Relaxed structures: Fm-3m Ag(111) on P63/mmc LiNbO2(0001)

2 cells of Ag(111) on 2 of LiNbO2(0001), with [10-1] along [2-1-10]; the film is strained by +0.3% and +0.3% in the plane and +0.0% along its normal. The learned potential PET-MAD placed the film on the substrate, for up to three pairs of terminations. DFT then relaxed up to 6 Å on each side of the interface, with the rest of the substrate held and the rest of the film rigid, and the same atoms of each slab alone.

The interface (Ag10Li8Nb8O16), relaxed in r2SCAN+rVV10:
42
Lattice="-1.4481 2.5081 0 -4.3442 -2.5081 0 0 0 44.8" pbc="T T F"
Li -5.748 0.023 6.53
O -4.363 0.823 7.437
O -1.418 0.852 7.364
Nb -4.331 -0.831 8.75
Nb -2.906 1.666 8.688
O -1.46 0.829 10.027
O -4.328 0.844 10.062
Li -2.884 0.005 11.294
Li -1.448 2.502 11.301
O -4.344 -0.836 12.565
O -1.448 -0.836 12.565
Nb -2.896 -1.672 13.888
Nb -1.448 0.836 13.888
O -4.344 -0.836 15.212
O -1.448 -0.836 15.212
Li -2.896 0 16.48
Li 0 0 16.48
O -2.896 -1.672 17.748
O -1.448 0.836 17.748
Nb -4.344 -0.836 19.072
Nb -1.448 -0.836 19.072
O -2.896 -1.672 20.395
O -1.448 0.836 20.395
Li -2.891 0.001 21.668
Li -1.459 2.5 21.671
O -4.359 -0.848 22.922
O -2.891 1.672 22.943
Nb -4.355 0.826 24.229
Nb -1.444 0.835 24.279
O -4.317 -0.825 25.499
O -2.938 1.644 25.556
Li -2.924 -0.022 26.624
Ag -4.622 -1.019 28.867
Ag -3.176 1.49 28.974
Ag -3.149 -0.17 31.279
Ag -1.685 2.346 31.252
Ag -4.59 0.668 33.607
Ag -1.694 0.669 33.607
Ag -4.59 -1.007 35.953
Ag -3.142 1.501 35.953
Ag -3.142 -0.168 38.308
Ag -1.694 2.34 38.308

The strained slab of Fm-3m Ag(111) alone (Ag10), relaxed in r2SCAN+rVV10:
10
Lattice="-1.4481 2.5081 0 -4.3442 -2.5081 0 0 0 22.4" pbc="T T F"
Ag -4.614 -1.028 6.504
Ag -3.167 1.48 6.506
Ag -3.156 -0.187 8.845
Ag -1.708 2.321 8.844
Ag -4.604 0.651 11.197
Ag -1.707 0.651 11.197
Ag -4.603 -1.025 13.544
Ag -3.155 1.483 13.544
Ag -3.156 -0.186 15.899
Ag -1.708 2.322 15.899
